Relaxed point defects in Ba4In2Te2S5 (P4/mbm)

Each is one defect in a periodic cell, named by the atoms that it adds and removes. Nearby atoms may have rearranged, and its site needn't be the most stable one. Unless it was free, the lattice is the bulk crystal's, which may come from another functional.

In in place of one Ba atom (Ba31In17S40Te16, charge -1), relaxed in r2SCAN+rVV10:
104
Lattice="8.3698 8.3698 -11.0419 8.3698 -8.3698 -11.0419 -8.3698 8.3698 -11.0419" pbc="T T T"
Ba 8.36 8.366 -29.996
Te 9.914 5.733 -27.604
Te 5.729 6.828 -27.605
In 8.349 4.186 -25.836
In 4.164 8.352 -25.817
Ba 4.122 4.204 -25.183
Ba 12.543 4.183 -25.218
S 9.664 2.88 -24.243
S 7.05 5.504 -24.248
S 2.854 7.043 -24.205
S 5.491 9.682 -24.248
S 8.373 0.006 -22.085
Ba 11.263 1.339 -22.084
Ba 2.837 1.375 -22.087
Ba 7.041 2.881 -22.085
S 4.174 4.208 -22.083
Ba 9.695 5.503 -22.083
In 1.444 5.655 -22.082
Ba 5.482 7.056 -22.086
S 0.019 8.363 -22.088
Ba 2.867 9.675 -22.086
Ba 1.313 13.887 -22.088
S 2.855 7.048 -19.966
S 2.871 -1.305 -19.928
S 11.263 -1.286 -19.927
S 5.49 1.326 -19.923
S 13.89 1.342 -19.943
S 9.668 2.88 -19.926
S 7.053 5.505 -19.919
S 5.493 9.684 -19.925
S 1.313 11.245 -19.924
S -1.311 13.859 -19.926
S 1.333 2.769 -19.788
S -1.415 5.523 -19.787
Ba 8.373 0.006 -18.962
Ba 4.129 4.201 -18.986
Ba 12.546 4.179 -18.952
Ba 0.012 8.319 -18.984
In 4.167 8.356 -18.354
In 4.174 0.015 -18.338
In 12.585 0.035 -18.347
In -0.001 4.184 -18.338
In 8.357 4.188 -18.334
In -0.003 12.546 -18.335
Te 9.92 -2.631 -16.574
Te 5.73 -1.541 -16.587
Te 11.003 1.542 -16.561
Te 6.808 2.634 -16.566
Te 1.556 5.736 -16.554
Te 9.919 5.729 -16.564
Te 5.731 6.831 -16.567
Te 2.636 9.918 -16.569
Te -1.564 11.006 -16.567
Te 2.632 1.546 -16.543
Te -1.557 2.638 -16.543
Te -2.639 6.828 -16.543
In 8.36 -4.186 -14.792
In 4.189 -0.009 -14.792
In -0.002 4.187 -14.793
In 8.364 4.175 -14.797
In -4.196 8.384 -14.793
In 4.212 8.406 -14.782
Ba -0.002 0.002 -14.169
Ba -4.186 4.188 -14.171
Ba 4.186 4.191 -14.169
Ba 0.002 8.375 -14.166
Ba 8.36 8.361 -14.181
Ba 8.382 -0.052 -14.144
S 9.695 -5.603 -13.344
S 6.95 -2.851 -13.337
S 2.873 -1.31 -13.199
S 5.505 1.305 -13.208
S 1.313 2.882 -13.199
S 9.681 2.871 -13.212
S -1.306 5.502 -13.196
S 7.058 5.487 -13.203
S -5.497 7.065 -13.202
S 2.895 7.084 -13.199
S -2.882 9.699 -13.209
S 5.52 9.712 -13.188
S 8.368 -8.344 -11.046
Ba 7.244 -5.308 -11.045
S 4.207 -4.181 -11.04
Ba 5.553 -1.344 -11.04
S 0.001 0.003 -11.044
Ba 2.887 1.306 -11.044
Ba -1.317 2.872 -11.047
Ba 7.057 2.864 -11.046
S -4.187 4.193 -11.046
S 4.186 4.194 -11.045
Ba 1.327 5.517 -11.043
Ba -2.883 7.079 -11.045
Ba 5.517 7.087 -11.043
S 2.875 -1.312 -8.884
S 5.504 1.31 -8.883
S 1.312 2.884 -8.892
S -1.306 5.505 -8.892
Ba 0 0.003 -7.919
Ba -4.188 4.192 -7.92
Ba 4.185 4.193 -7.92
In 4.195 -0.007 -7.297
In -0.004 4.188 -7.296
Te 2.632 1.544 -5.547
Te -1.561 2.639 -5.547
